Relaxed structures: R-3m Sb(0001) on Fm-3m Mg2Ge(111)

1 cell of Sb(0001) on 1 of Mg2Ge(111), with [2-1-10] along [10-1]; the film is strained by +3.6% and +3.6% in the plane and −4.9% along its normal. The learned potential PET-MAD placed the film on the substrate, for up to three pairs of terminations. DFT then relaxed up to 6 Å on each side of the interface, with the rest of the substrate held and the rest of the film rigid, and the same atoms of each slab alone.

The interface (Ge7Mg14Sb8), relaxed in r2SCAN+rVV10:
29
Lattice="4.4848 0 0 -2.2424 3.884 0 0 0 51.84" pbc="T T F"
Mg -0.001 2.59 6.53
Ge 2.241 3.884 7.233
Mg 2.243 1.295 8.231
Mg 0.001 0 10.03
Ge 2.243 1.295 10.97
Mg 0 2.589 11.87
Mg 2.242 1.295 13.701
Ge 0 2.589 14.617
Mg 0 0 15.532
Mg 0 2.589 17.363
Ge 0 0 18.278
Mg 2.242 1.295 19.194
Mg 0 0 21.025
Ge 2.242 1.295 21.94
Mg 0 2.589 22.856
Mg 2.242 1.295 24.687
Ge 0.002 2.588 25.598
Mg -2.237 3.881 26.555
Mg -0.008 2.592 28.388
Ge 4.482 0.001 29.311
Mg 2.246 1.291 30.166
Sb 2.253 1.278 33.064
Sb -0.015 2.586 34.477
Sb -2.221 3.861 36.628
Sb 2.231 1.29 38.079
Sb -0.01 2.585 40.218
Sb 2.231 3.878 41.641
Sb 2.231 1.291 43.895
Sb -0.011 2.585 45.329

The strained slab of R-3m Sb(0001) alone (Sb8), relaxed in r2SCAN+rVV10:
8
Lattice="4.4848 0 0 -2.2424 3.884 0 0 0 25.6" pbc="T T F"
Sb 2.264 1.27 6.585
Sb 0.011 2.571 8.057
Sb -2.224 3.86 10.275
Sb 2.244 1.279 11.73
Sb 0.003 2.574 13.869
Sb 2.244 3.867 15.292
Sb 2.244 1.281 17.545
Sb 0.002 2.575 18.98
